Relaxed structures: amorphous SiO2/HfO2 with an oxide layer of 50% Te and 50% V

Each slab has the added oxide between SiO2 below and HfO2 above. Learned potentials melted, quenched and relaxed it. DFT then relaxed only its middle, for up to 12 steps.

A slab (Hf24O114Si24Te4V4), relaxed in r2SCAN:
170
Lattice="10.5 0 0 0 10.5 0 0 0 30" pbc="T T F"
O 2.688 8.373 5.192
O 5.634 8.903 5.231
O 8.114 7.74 5.289
O 8.917 5.226 5.524
O 0.233 7.231 5.513
O 9.83 2.774 5.736
O 7.098 3.295 5.94
O 2.514 5.866 5.861
Si 4.132 8.754 5.893
O 1.936 1.716 6.012
Si 9.237 6.753 5.952
Si 1.753 7.309 6.039
Si 7.04 8.724 6.035
O 4.581 2.198 6.201
Si 8.638 3.799 6.237
O 4.945 4.82 6.182
O 7.721 10.191 6.255
O 3.812 10.216 6.501
O 10.269 0.332 6.608
Si 0.407 1.832 6.563
Si 5.612 3.394 6.605
Si 3.354 1.25 6.713
Si 3.883 5.871 6.757
O 4.424 7.41 6.782
Si 8.854 0.055 7.367
O 9.16 6.843 7.575
O 6.888 8.104 7.557
O 1.863 7.658 7.658
O 8.757 3.938 7.864
O 0.353 2.418 8.102
O 8.46 1.379 8.217
O 5.71 3.415 8.21
O 3.043 1.366 8.281
O 3.432 5.638 8.312
Si 8.254 7.881 8.429
O 9.001 9.326 8.412
Si 9.342 2.672 8.695
Si 2.546 6.866 8.937
O 3.468 8.07 9.456
Si 3.523 1.405 9.842
Si 5.584 3.762 9.784
O 7.821 7.155 9.765
O 4.387 0.013 10.111
O 5.678 5.398 10.102
O 1.636 6.246 10.133
O 4.316 2.809 10.202
O 9.347 2.901 10.275
Si 4.261 8.927 10.541
O 6.814 3.179 10.64
Si 6.534 6.709 10.655
O 2.202 1.458 10.801
O 5.632 8.059 10.812
Si 8.184 2.929 11.415
O 1.327 3.89 11.426
Si 1.261 5.508 11.539
O 10.225 5.965 11.892
O 3.344 8.892 11.853
Si 1.643 2.405 12.001
O 7.364 6.304 11.991
O 8.115 1.504 12.18
O 8.555 4.072 12.511
Si 8.751 5.691 12.553
O 0.319 1.778 12.738
O 2.386 5.857 12.687
O 2.748 2.457 13.201
V 9.304 1.123 13.445
Si 3.433 8.844 13.448
O 9.392 10.058 13.6
O 4.47 7.555 13.844
O 3.852 10.342 13.881
O 8.843 6.303 14.056
O 2.123 8.162 14.116
Te 3.096 6.356 14.418
O 4.566 4.875 14.456
Te 2.857 1.261 14.764
O 8.753 1.827 14.948
O 6.237 9.91 15.021
O 4.447 2.203 15.142
Si 4.931 3.736 15.56
V 8.614 7.086 15.651
Te 0.212 4.754 15.893
O 6.451 3.528 16.063
O 8.347 8.759 16.121
O 1.864 2.724 16.245
O 7.467 6.27 16.343
O 10.197 6.543 16.323
V 6.825 9.683 16.454
O 3.527 0.119 16.659
Hf 8.004 2.407 16.728
O 3.268 7.945 16.715
O 9.341 3.979 16.802
O 4.05 4.152 16.905
O 6.739 0.814 17.263
Si 2.603 3.633 17.34
O 5.734 8.59 17.302
O 1.447 4.883 17.37
V 3.773 9.24 17.538
O 9.436 1.126 17.56
Te 0.347 1.008 18.745
O 7.63 2.881 18.933
O 2.539 3.252 18.913
O 2.505 9.282 18.908
O 5.006 6.236 19.112
O 10.295 9.571 19.054
O 4.891 9.906 19.097
O 5.128 2.743 19.181
O 10.416 2.96 19.201
O 7.458 6.292 19.202
O 10.257 6.323 19.192
O 7.452 9.683 19.241
O 2.256 6.332 19.347
Hf 6.235 1.014 19.433
Hf 6.189 7.97 19.425
Hf 6.145 4.552 19.478
Hf 0.941 4.684 19.611
Hf 0.963 7.955 19.583
O 9.914 1.006 20.493
Hf 8.858 2.856 20.627
Hf 3.636 2.713 20.676
Hf 3.683 6.294 20.704
Hf 8.82 6.31 20.682
Hf 8.839 9.7 20.662
Hf 3.535 9.869 20.693
O 4.739 8.077 20.85
O 4.745 4.514 20.937
O 4.819 1.014 20.957
O 2.299 1.054 21.035
O 9.942 4.583 21.014
O 9.982 8.028 21.013
O 7.5 1.12 21.069
O 7.419 4.476 21.081
O 7.444 8.005 21.137
O 2.214 4.469 21.17
O 2.188 8.144 21.189
O 3.363 2.799 22.798
O 8.614 2.791 22.8
O 3.369 6.291 22.798
O 8.618 6.294 22.798
O 3.368 9.789 22.801
O 8.617 9.791 22.8
O 0.838 2.792 22.995
O 6.088 2.793 22.994
O 0.844 6.294 22.99
O 6.093 6.294 22.997
O 0.841 9.793 22.996
O 6.091 9.792 22.992
Hf 1.954 1.043 23.285
Hf 7.205 1.043 23.284
Hf 1.957 4.544 23.282
Hf 7.205 4.543 23.284
Hf 1.96 8.044 23.284
Hf 7.209 8.043 23.285
Hf 4.617 2.793 24.382
Hf 9.868 2.791 24.384
Hf 4.622 6.292 24.384
Hf 9.875 6.293 24.38
Hf 4.625 9.791 24.382
Hf 9.872 9.79 24.384
O 0.518 1.042 24.811
O 3.328 1.048 24.753
O 5.768 1.041 24.807
O 8.577 1.043 24.757
O 0.518 4.543 24.805
O 3.325 4.546 24.759
O 5.767 4.541 24.808
O 8.578 4.546 24.755
O 0.524 8.041 24.807
O 3.333 8.042 24.758
O 5.774 8.044 24.809
O 8.584 8.044 24.758

A slab (Hf24O114Si24Te4V4), relaxed in r2SCAN:
170
Lattice="10.5 0 0 0 10.5 0 0 0 30" pbc="T T F"
O 8.064 9.692 5.136
O 6.904 7.275 5.377
O 8.141 2.042 5.577
O 1.685 6.778 5.646
O 1.143 9.414 5.64
O 9.667 7.594 5.651
O 4.306 6.373 5.773
Si 8.178 8.204 5.841
O 1.596 1.596 5.954
O 2.412 4.269 6.015
Si 8.206 0.493 6.13
Si 0.683 7.931 6.174
O 10.346 3.455 6.329
Si 2.838 5.842 6.3
Si 5.647 7.048 6.429
Si 0.858 0.258 6.522
O 9.749 0.4 6.644
Si 1.409 3.101 6.587
Si 8.802 3.103 6.653
O 8.108 4.556 6.828
O 6.993 0.261 7.225
O 5.395 8.51 7.158
O 7.948 8.412 7.461
O 6.148 6.028 7.577
O 0.767 7.976 7.805
O 2.857 6.079 7.894
Si 6.639 9.309 7.894
O 8.52 2.298 8.05
O 1.36 10.481 8.045
Si 7.375 5.182 8.146
O 1.627 2.932 8.174
Si 0.899 9.18 8.896
O 6.852 3.969 9.079
O 8.269 6.109 9.139
Si 7.806 2.685 9.458
Si 2.827 5.69 9.524
O 6.508 9.426 9.466
O 9.915 9.495 9.514
Si 2.293 2.651 9.592
O 3.496 1.579 9.847
O 6.742 1.574 9.917
O 2.946 4.107 9.883
O 1.943 9.015 10.093
O 1.411 6.125 10.269
O 4.136 6.358 10.255
O 1.012 2.039 10.389
Si 6.642 0.108 10.566
O 8.961 2.879 10.61
Si 8.156 6.48 10.725
Si 9.276 9.376 11
O 8.421 8.023 11.077
Si 3.919 1.013 11.319
O 6.658 6.074 11.257
O 8.079 10.445 11.344
O 5.197 10.496 11.296
Si 10.405 2.685 11.376
O 9.438 5.806 11.434
Si 0.542 5.638 11.589
Si 5.054 6.12 11.591
Si 1.722 9.495 11.63
O 0.647 4.054 11.793
O 2.544 0.371 11.95
O 0.112 9.524 11.953
O 4.447 2.168 12.281
O 4.495 4.736 12.258
O 2.495 8.425 12.486
O 4.808 7.263 12.708
O 10.366 1.842 12.753
O 1.173 6.306 12.907
Si 3.642 8.03 13.522
Te 4.472 3.491 13.698
O 2.66 3.052 14.03
O 4.375 9.346 14.115
Hf 1.017 1.847 14.365
Si 1.084 6.684 14.503
O 9.975 5.944 14.629
O 2.803 7.232 14.658
O 0.472 8.213 14.819
O 4.337 5.161 15.012
O 2.227 0.321 15.166
O 10.228 0.34 15.235
Te 7.605 1.083 15.336
Te 4.21 0.153 15.473
O 0.138 3.189 15.467
O 6.432 10.182 15.604
O 8.1 4.209 15.664
V 9.733 4.678 15.749
O 6.233 2.353 15.84
O 1.535 5.636 15.763
V 3.254 5.654 16.216
Te 0.55 9.479 16.212
O 3.873 9.435 16.825
O 9.279 8.865 16.897
O 8.366 1.5 17.04
Hf 7.238 3.308 17.33
O 3.366 4.385 17.318
O 9.787 5.199 17.338
O 3.884 6.802 17.434
O 3.871 1.512 17.721
O 6.582 8.695 17.814
V 8.183 8.74 18.247
O 6.333 4.675 18.488
Hf 4.54 8.628 18.534
O 6.228 2.191 18.849
O 0.574 0.229 18.889
O 8.611 3.342 18.9
Hf 4.445 5.247 18.92
O 0.57 6.692 19.055
V 4.494 1.653 19.189
O 0.663 3.356 19.229
O 8.348 7.334 19.228
O 8.339 10.132 19.283
Hf 9.933 5.091 19.392
O 5.12 10.367 19.441
Hf 9.811 1.684 19.451
O 5.297 7.024 19.494
O 4.019 3.369 19.685
O 2.867 8.669 19.776
O 2.963 5.429 20.296
O 3.003 1.373 20.357
Hf 7.06 3.405 20.508
Hf 1.669 10.32 20.481
Hf 6.84 0.118 20.648
Hf 2.135 3.42 20.613
Hf 1.695 7.026 20.552
O 8.319 5.143 20.657
Hf 6.938 6.738 20.651
O 8.292 1.687 20.795
O 0.543 1.611 21.093
O 0.619 5.121 21.122
O 5.794 5.053 21.079
O 0.613 8.693 21.146
O 6.376 8.686 21.123
O 5.75 1.757 21.176
O 1.786 3.416 22.739
O 7.041 3.412 22.747
O 1.79 6.911 22.739
O 7.041 6.906 22.744
O 1.786 10.409 22.738
O 7.035 10.415 22.746
O 4.511 3.412 22.932
O 9.762 3.416 22.943
O 4.514 6.912 22.941
O 9.762 6.915 22.936
O 4.51 10.414 22.941
O 9.755 10.412 22.93
Hf 0.371 1.662 23.219
Hf 5.626 1.664 23.23
Hf 0.377 5.166 23.224
Hf 5.628 5.161 23.227
Hf 0.375 8.665 23.221
Hf 5.624 8.663 23.227
Hf 3.038 3.411 24.323
Hf 8.289 3.413 24.334
Hf 3.038 6.911 24.327
Hf 8.291 6.912 24.329
Hf 3.035 10.412 24.326
Hf 8.289 10.411 24.327
O 1.739 1.662 24.692
O 6.992 1.666 24.706
O 9.434 1.657 24.747
O 1.74 5.167 24.701
O 4.182 5.157 24.746
O 6.992 5.162 24.705
O 1.742 8.664 24.696
O 6.995 8.661 24.697
O 9.437 8.664 24.749
O 4.18 1.666 24.751
O 9.436 5.167 24.752
O 4.184 8.661 24.751

A slab (Hf24O114Si24Te4V4), relaxed in r2SCAN:
170
Lattice="10.5 0 0 0 10.5 0 0 0 30" pbc="T T F"
O 3.106 8.949 5.11
O 0.48 10.253 5.139
O 5.95 8.423 5.261
O 4.925 0.256 5.59
O 8.492 9.428 5.698
O 8.967 1.576 5.839
Si 4.584 9.181 5.788
Si 1.683 9.349 5.833
O 7.892 6.78 5.936
Si 9.61 0.079 6.017
Si 7.364 8.308 6.105
O 0.907 7.991 6.226
O 6.48 2.259 6.354
O 8.209 4.13 6.529
O 10.202 5.732 6.649
Si 5.309 1.259 6.795
Si 8.014 2.541 6.761
Si 8.597 5.654 6.88
O 2.145 10.183 7.145
O 3.987 2.076 7.163
Si 0.682 6.831 7.305
O 4.511 8.769 7.382
O 10.131 0.107 7.575
O 2.105 6.207 7.676
O 7.072 8.589 7.689
Si 1.116 0.447 8.138
O 5.833 0.377 8.057
O 1.533 2.036 8.123
O 8.243 2.182 8.333
Si 5.747 9.278 8.327
Si 3.064 2.583 8.361
O 3.358 4.165 8.429
O 8.265 6.064 8.43
O 0.012 7.313 8.709
Si 2.675 5.5 8.996
Si 9.234 6.771 9.57
O 3.666 1.971 9.734
O 1.137 10.479 9.699
Si 8.148 1.598 9.844
O 5.309 8.868 9.785
O 1.389 5.062 9.898
O 3.577 6.503 9.884
O 8.158 10.468 9.867
O 9.071 8.158 10.366
O 6.805 1.905 10.725
O 9.411 2.234 10.658
O 9.22 5.716 10.811
O 2.508 8.741 10.959
Si 8.293 9.35 11.04
Si 1.752 10.156 11.169
Si 3.415 2.253 11.307
Si 3.156 7.291 11.255
Si 5.476 8.901 11.386
O 2.897 3.748 11.538
Si 1.684 4.787 11.467
O 7.004 8.604 11.634
O 2.509 0.983 11.734
O 5.215 10.42 11.857
Si 5.964 1.361 12.001
O 4.538 7.725 12.017
Si 9.746 2.913 12.1
O 0.485 3.948 12.086
O 2.198 6.236 12.062
O 4.74 2.357 12.206
Si 8.745 5.486 12.364
O 0.776 9.868 12.427
O 8.806 10.103 12.358
O 8.528 3.875 12.557
O 7.323 6.195 12.658
O 10.161 1.73 13.115
Si 10.072 0.12 13.191
O 6.869 1.371 13.344
O 9.908 6.026 13.374
Te 6.312 6.546 14.282
O 6.314 8.339 14.431
O 9.899 10.276 14.764
O 1.698 5.752 14.916
V 0.128 5.815 14.996
O 10.362 3.982 15.111
Te 6.772 0.872 15.172
O 0.195 7.797 15.177
O 7.814 6.089 15.364
O 5.192 1.947 15.548
O 8.061 2.122 15.519
O 2.43 2.371 15.778
V 10.069 9.032 16.038
V 0.771 2.989 16.195
O 8.528 8.413 16.636
O 10.286 1.707 16.669
O 10.036 6.024 16.804
Te 3.867 2.02 16.995
Te 8.329 6.555 17.32
V 8.58 2.084 17.434
O 0.533 9.3 17.398
O 4.173 3.73 17.525
O 7.735 3.548 17.644
O 0.886 3.887 17.552
O 7.628 0.779 17.683
O 8.938 7.515 19.027
O 9.438 2.311 19.088
O 2.421 2.568 19.327
O 2.49 7.878 19.345
O 5.803 2.588 19.421
O 5.842 7.853 19.353
O 2.473 10.367 19.396
O 9.35 4.903 19.496
O 2.36 5.081 19.519
O 5.879 5.098 19.469
Hf 0.801 9.155 19.515
O 5.82 10.315 19.49
O 9.375 10.068 19.553
Hf 0.689 3.835 19.683
Hf 4.118 3.842 19.73
Hf 7.492 3.81 19.708
Hf 4.147 9.033 19.846
Hf 7.538 9.076 19.777
O 0.489 7.622 20.836
Hf 9.399 1.12 20.891
Hf 2.381 1.249 20.915
Hf 5.853 1.246 20.932
Hf 9.323 6.406 20.89
Hf 2.337 6.508 20.907
Hf 5.861 6.486 20.938
O 7.702 2.337 21.08
O 0.57 2.373 21.086
O 4.096 2.398 21.215
O 7.638 7.666 21.206
O 4.123 7.644 21.27
O 0.697 10.343 21.309
O 0.604 5.135 21.374
O 4.128 5.141 21.374
O 7.592 5.12 21.378
O 4.102 10.362 21.404
O 7.595 10.355 21.383
O 2.363 1.015 23.046
O 5.864 1.015 23.05
O 9.364 1.016 23.049
O 2.365 6.267 23.055
O 5.864 6.263 23.052
O 9.368 6.267 23.052
O 2.368 3.74 23.245
O 5.867 3.736 23.246
O 9.368 3.74 23.25
O 2.368 8.988 23.248
O 5.868 8.986 23.244
O 9.366 8.988 23.246
Hf 0.617 4.855 23.537
Hf 4.118 4.853 23.535
Hf 7.617 4.852 23.534
Hf 0.616 10.103 23.531
Hf 4.118 10.101 23.53
Hf 7.618 10.102 23.533
Hf 2.367 2.264 24.632
Hf 5.866 2.264 24.636
Hf 9.367 2.264 24.635
Hf 2.366 7.517 24.64
Hf 5.867 7.515 24.636
Hf 9.366 7.516 24.637
O 0.616 0.97 25.003
O 4.116 0.969 25
O 7.617 0.968 25.007
O 0.616 6.221 25.011
O 4.118 6.219 25.008
O 7.617 6.22 25.006
O 0.62 3.41 25.059
O 4.117 3.41 25.06
O 7.615 3.41 25.061
O 0.616 8.663 25.059
O 4.118 8.662 25.06
O 7.615 8.661 25.061

A slab (Hf24O114Si24Te4V4), relaxed in r2SCAN:
170
Lattice="10.5 0 0 0 10.5 0 0 0 30" pbc="T T F"
O 5.563 3.87 5.164
O 8.309 4.967 5.178
O 2.836 3.386 5.398
O 0.028 6.51 5.437
O 0.514 9.245 5.553
O 0.252 3.848 5.661
O 1.137 1.319 5.856
Si 7.028 4.199 5.866
Si 9.777 5.136 5.9
Si 4.324 3.213 6.04
O 6.629 0.207 6.058
O 9.182 0.542 6.077
O 7.637 2.713 6.074
Si 1.472 2.885 6.135
O 4.456 1.588 6.169
O 4.326 9.26 6.217
Si 0.607 7.782 6.268
Si 0.201 0.11 6.389
Si 5.103 0.162 6.61
Si 7.81 1.194 6.574
O 2.194 7.564 6.586
O 6.644 5.121 7.161
Si 3.623 8.075 7.157
O 4.559 6.758 7.37
O 4.365 4.037 7.463
O 9.522 5.233 7.487
O 10.154 7.907 7.591
O 1.792 2.909 7.726
Si 5.218 5.362 7.929
O 0.399 10.289 8.01
O 5.194 0.178 8.218
O 7.838 1.337 8.176
O 3.38 8.829 8.582
Si 10.381 8.952 8.823
Si 9.408 4.785 9.015
O 8.09 3.866 9.204
Si 1.571 3.224 9.272
Si 4.479 9.768 9.324
O 0.099 3.812 9.439
Si 7.919 2.267 9.471
O 5.402 5.437 9.545
O 2.547 4.414 9.804
O 0.84 8.082 9.837
O 9.098 9.289 9.781
O 9.518 6.077 9.978
O 5.518 8.742 10.01
O 9.162 1.723 10.348
O 1.718 1.981 10.305
O 6.551 2.125 10.313
O 3.93 0.284 10.436
Si 0.113 6.966 10.806
Si 5.338 5.489 11.174
Si 2.405 4.922 11.347
Si 8.892 9.125 11.417
O 1.226 6.026 11.501
Si 5.863 8.504 11.568
O 3.811 5.596 11.715
O 5.915 6.89 11.784
O 7.349 9.009 11.839
Si 1.708 2.105 11.943
Si 6.437 2.58 11.877
O 6.069 4.188 11.851
O 9.728 7.809 11.869
Si 4.192 0.46 12.027
Si 9.261 1.519 11.952
O 9.364 10.434 12.215
O 2.179 3.628 12.291
O 5.258 1.618 12.441
O 4.805 9.458 12.441
O 0.185 2.06 12.504
O 7.915 2.264 12.534
O 2.728 0.98 12.562
O 0.745 8.908 14.174
Te 3.259 7.381 14.368
O 6.74 3.539 14.8
O 3.9 3.659 14.828
Te 7.067 5.385 14.812
O 2.277 5.831 14.805
O 4.953 7.004 14.96
O 8.753 5.563 15.596
Te 2.353 4.077 15.809
V 0.971 8.982 15.756
O 2.631 8.29 15.938
O 5.662 1.409 16.175
O 0.942 0.148 16.293
Hf 5.269 3.375 16.328
O 6.241 5.266 16.526
O 2.796 2.133 16.64
O 10.315 8.017 16.564
O 5.172 9.199 16.655
O 3.57 4.577 17.196
Hf 9.247 6.492 17.327
V 5.71 0.202 17.363
O 7.337 7.624 17.355
V 1.485 1.358 17.48
Te 5.46 7.423 17.453
O 0.225 2.41 17.577
O 0.109 5.175 17.704
O 7.287 10.453 17.887
O 5.554 3.269 18.372
O 4.875 0.597 18.779
O 1.762 0.416 18.91
O 8.354 5.584 18.984
O 2.111 2.92 19.169
O 9.337 7.892 19.188
O 5.66 8.315 19.179
O 8.88 3.073 19.319
Hf 0.348 3.939 19.261
O 2.104 5.434 19.342
O 5.444 5.594 19.304
O 1.558 8.333 19.288
Hf 3.743 4.21 19.406
Hf 7.652 9.096 19.42
Hf 7.084 4.068 19.511
O 9.336 10.341 19.603
V 0.251 9.003 20.034
Hf 5.341 1.122 20.726
Hf 2.129 1.378 20.678
Hf 8.883 1.527 20.669
O 3.969 2.591 20.701
O 0.253 2.277 20.834
O 6.963 2.449 20.757
Hf 8.936 6.448 20.77
Hf 2.094 6.75 20.8
Hf 5.414 6.878 20.847
O 0.057 5.123 21.02
O 7.352 7.743 20.958
O 3.707 7.805 20.964
O 7.14 10.416 20.98
O 3.693 0.076 21.249
O 7.289 5.143 21.247
O 3.77 5.256 21.227
O 0.696 10.223 21.21
O 0.164 7.74 21.265
O 1.984 1.069 22.845
O 5.489 1.067 22.844
O 8.988 1.071 22.845
O 1.993 6.32 22.858
O 5.492 6.319 22.858
O 8.995 6.324 22.864
O 1.988 3.793 23.05
O 5.491 3.792 23.047
O 1.993 9.04 23.042
O 5.491 9.038 23.043
O 8.991 3.796 23.053
O 8.992 9.043 23.051
Hf 0.241 4.911 23.346
Hf 3.741 4.908 23.339
Hf 7.241 4.91 23.344
Hf 0.243 10.158 23.327
Hf 3.742 10.156 23.325
Hf 7.24 10.156 23.329
Hf 1.988 2.318 24.433
Hf 5.489 2.318 24.432
Hf 8.988 2.318 24.434
Hf 1.994 7.573 24.44
Hf 5.492 7.572 24.441
Hf 8.994 7.575 24.447
O 0.236 1.023 24.802
O 3.739 1.025 24.796
O 7.238 1.023 24.801
O 0.249 6.277 24.822
O 3.744 6.276 24.813
O 7.242 6.277 24.819
O 0.239 3.465 24.867
O 3.739 3.466 24.862
O 7.238 3.465 24.866
O 0.246 8.721 24.86
O 3.742 8.721 24.861
O 7.24 8.72 24.862

A slab (Hf24O114Si24Te4V4), relaxed in r2SCAN:
170
Lattice="10.5 0 0 0 10.5 0 0 0 30" pbc="T T F"
O 8.124 0.929 5.189
O 7.974 6.078 5.333
O 9.106 3.44 5.39
O 7.489 8.835 5.406
O 5.513 0.102 5.502
O 0.269 1.223 5.461
Si 9.298 1.867 5.827
Si 7.098 10.354 5.851
O 2.879 0.58 6.001
O 4.642 2.486 6.094
Si 8.251 4.642 6.112
O 5.643 7.14 6.126
Si 7.268 7.373 6.087
O 6.774 4.021 6.311
O 4.247 4.987 6.348
O 1.047 9.253 6.266
Si 1.318 0.357 6.382
Si 4.408 0.924 6.386
O 2.831 7.26 6.445
Si 5.257 3.793 6.78
Si 4.265 6.544 6.769
Si 1.547 7.996 7.172
O 9.171 1.807 7.447
O 7.22 0.104 7.463
O 9.016 5.047 7.501
O 0.276 7.023 7.455
O 8.074 7.434 7.52
O 1.049 0.831 7.919
O 4.71 0.629 7.976
Si 9.333 6.546 8.075
O 5.75 8.758 8.279
O 5.366 3.629 8.393
O 4.401 6.579 8.39
Si 6.03 10.327 8.516
Si 10.263 1.562 8.6
O 2.059 8.61 8.579
O 2.837 3.448 8.953
O 0.215 2.993 9.212
Si 3.359 7.615 9.215
Si 4.345 3.431 9.619
O 9.638 0.62 9.722
O 9.38 6.357 9.664
O 2.357 6.484 9.847
O 6.59 0.416 9.931
Si 1.573 3.262 10.017
O 4.529 2.069 10.487
O 4.062 8.347 10.489
O 9.289 8.71 10.739
O 4.43 4.477 10.894
Si 9.515 7.169 11.024
Si 9.604 10.254 11.047
O 1.718 2.024 11.061
O 1.342 4.487 11.056
Si 1.748 6.03 11.227
Si 6.841 0.007 11.45
O 5.729 6.544 11.539
Si 5.171 8.037 11.628
O 0.439 6.859 11.696
O 6.475 8.957 11.656
O 0.513 10.335 11.804
O 8.363 0.285 11.941
O 6.839 4.213 11.885
O 3.29 0.25 11.959
Si 4.438 1.457 11.958
Si 5.4 5.067 12.043
Si 1.748 0.798 12.088
O 8.44 6.545 12.098
O 5.866 0.867 12.404
O 2.768 6.329 12.447
Te 8.428 4.764 12.732
O 4.439 8.208 13.091
O 3.968 2.324 13.266
Si 2.981 7.607 13.414
O 1.862 8.796 13.527
O 5.099 5.062 13.648
O 1.619 1.191 13.705
O 7.789 5.307 14.353
Te 3.282 0.946 14.595
O 2.743 7.105 14.957
Hf 6.018 5.056 15.41
O 6.671 3.179 15.538
Te 1.417 8.424 15.496
O 3.001 2.345 15.881
O 2.254 10.024 15.98
O 7.018 6.605 16.378
O 4.428 6.141 16.567
O 8.119 1.204 16.738
O 5.218 1.338 17.14
V 7.362 2.551 17.051
V 4.144 2.525 17.25
O 2.005 7.548 17.285
V 7.121 8.025 17.304
O 5.756 9 17.31
O 8.584 3.736 17.405
O 5.218 3.933 17.398
O 8.588 8.874 17.375
O 2.223 4.854 17.571
V 3.195 6.297 17.646
O 3.524 2.639 18.949
O 6.971 2.564 18.998
O 3.889 7.635 18.974
O 7.096 7.74 19.07
O 0.163 2.778 19.18
O 0.021 0.001 19.257
O 0.033 5.271 19.292
O 0.059 8.034 19.294
O 3.76 10.45 19.288
Hf 8.91 3.946 19.387
O 7.108 5.125 19.377
O 3.716 5.226 19.358
Te 1.645 9.202 19.432
Hf 5.302 9.193 19.41
O 7.073 10.33 19.367
Hf 1.75 4.036 19.465
Hf 5.44 3.998 19.539
Hf 8.829 9.226 19.496
Hf 3.631 1.306 20.744
Hf 7.07 1.289 20.742
Hf 0.087 1.427 20.733
Hf 0.051 6.591 20.791
Hf 3.711 6.645 20.806
Hf 7.12 6.557 20.82
O 1.94 7.799 20.843
O 1.928 2.484 20.925
O 5.309 2.515 20.913
O 8.786 2.502 20.854
O 5.407 7.807 20.995
O 8.775 7.779 20.968
O 1.791 10.423 21.108
O 8.857 0.004 21.206
O 8.869 5.249 21.233
O 1.829 5.262 21.174
O 5.354 10.487 21.248
O 5.365 5.24 21.254
O 0.101 1.117 22.89
O 3.601 1.124 22.887
O 7.101 1.124 22.889
O 0.104 6.367 22.894
O 3.601 6.376 22.891
O 7.1 6.377 22.894
O 0.103 3.841 23.084
O 3.602 3.849 23.087
O 7.105 3.851 23.082
O 0.101 9.091 23.075
O 3.602 9.098 23.089
O 7.101 9.098 23.087
Hf 1.851 4.963 23.376
Hf 5.353 4.967 23.372
Hf 8.855 4.965 23.375
Hf 1.85 10.211 23.368
Hf 5.351 10.215 23.374
Hf 8.852 10.214 23.369
Hf 0.101 2.374 24.475
Hf 3.6 2.376 24.472
Hf 7.102 2.38 24.471
Hf 0.102 7.629 24.473
Hf 3.601 7.626 24.478
Hf 7.101 7.63 24.478
O 1.85 1.081 24.84
O 5.348 1.086 24.843
O 8.85 1.084 24.842
O 1.854 6.334 24.848
O 5.35 6.336 24.846
O 8.852 6.336 24.847
O 1.849 3.523 24.904
O 5.354 3.527 24.897
O 8.852 3.526 24.901
O 1.846 8.776 24.899
O 5.352 8.778 24.906
O 8.855 8.778 24.898
